Relaxed point defects in NaSr5Zn6O12 (Pm)

Each is one defect in a periodic cell, named by the atoms that it adds and removes. Nearby atoms may have rearranged, and its site needn't be the most stable one. Unless it was free, the lattice is the bulk crystal's, which may come from another functional.

One O vacancy (Na4O47Sr20Zn24, net moment 0.7 μB), relaxed in r2SCAN:
95
Lattice="5.5669 0 11.3103 17.0285 0 11.2433 -5.4031 9.9838 -22.654" pbc="T T T"
Zn -0.918 8.33 -15.482
O 0.536 8.341 -14.185
Sr -0.857 6.653 -12.808
Zn 2.011 8.29 -12.682
O 4.382 8.344 -11.029
Na 7.2 8.333 -10.025
Zn 4.191 6.763 -9.928
Na 1.014 8.307 -9.876
O 2.805 6.604 -8.58
O -0.116 6.609 -8.459
O 5.61 6.763 -8.504
Zn 1.374 6.666 -7.251
Zn 7.099 6.691 -7.291
Sr 9.974 8.306 -7.259
Sr 4.118 8.265 -7.139
O 13.082 8.323 -6.279
O 1.57 4.973 -6.203
O 7.219 8.333 -6.185
O 10.062 6.669 -5.277
O 4.353 6.662 -5.202
Sr 1.801 3.317 -4.213
Zn 4.61 4.975 -4.219
Sr 1.822 6.657 -4.234
Sr 7.531 6.667 -4.246
Zn 10.324 8.329 -4.239
O 6.095 4.995 -2.989
O 11.838 8.314 -3.031
O 14.683 8.321 -2.858
O 0.372 1.643 -2.841
O 3.218 4.98 -2.798
O 8.949 5.004 -2.831
O 8.94 8.317 -2.798
Sr 4.722 3.323 -1.509
Zn 7.505 4.994 -1.542
Sr 10.453 6.661 -1.543
Zn 13.259 8.312 -1.523
Zn 1.847 1.693 -1.339
O 7.177 3.341 -0.552
O 12.908 6.643 -0.585
O 7.128 6.611 -0.515
O 4.218 1.64 0.314
O 15.77 8.319 0.343
O 4.351 4.963 0.441
O 10.081 5.021 0.408
Zn 4.027 3.221 1.416
Zn 9.772 3.323 1.384
Sr 6.858 4.968 1.402
Sr 12.589 5.016 1.369
Zn 15.503 6.661 1.351
O 8.374 3.33 2.729
O 14.105 6.654 2.695
O 5.446 3.221 2.84
O 11.182 3.375 2.818
O 2.894 0 2.853
Zn 12.672 3.318 4.026
Sr 9.81 1.678 4.085
Zn 6.936 3.293 4.053
Sr 9.751 4.994 4.106
Sr 15.482 4.99 4.072
Sr 3.954 1.719 4.205
O 12.868 5.01 5.073
O 7.055 1.651 5.159
O 4.228 0 6.115
O 9.898 3.314 6.067
O 15.651 3.322 6.075
Sr 13.12 3.327 7.042
Zn 10.16 1.655 7.105
Zn 15.908 5.009 7.057
Sr 7.372 0 7.222
Zn 4.485 1.654 7.172
O 11.674 1.67 8.313
O 17.393 4.989 8.287
O 8.776 1.667 8.546
O 14.519 1.663 8.486
Zn 18.803 4.989 9.735
Sr 10.387 0 9.801
Zn 13.095 1.672 9.821
Sr 16.007 3.331 9.779
O 12.791 0 10.745
O 18.426 3.372 10.762
O 7.221 0 10.996
O 15.606 1.665 11.687
Zn 8.878 0 12.301
Na 12.603 1.651 12.629
Zn 15.293 0 12.714
Na 17.879 1.676 12.711
O 13.784 0 13.995
O 19.67 3.38 14.007
O 16.719 0 14.14
Zn 18.298 0 15.226
Zn 12.738 0 15.542
O 18.485 1.66 16.375
O 15.416 0 17.376
Sr 18.69 0 18.338
Sr 21.552 0 21.127
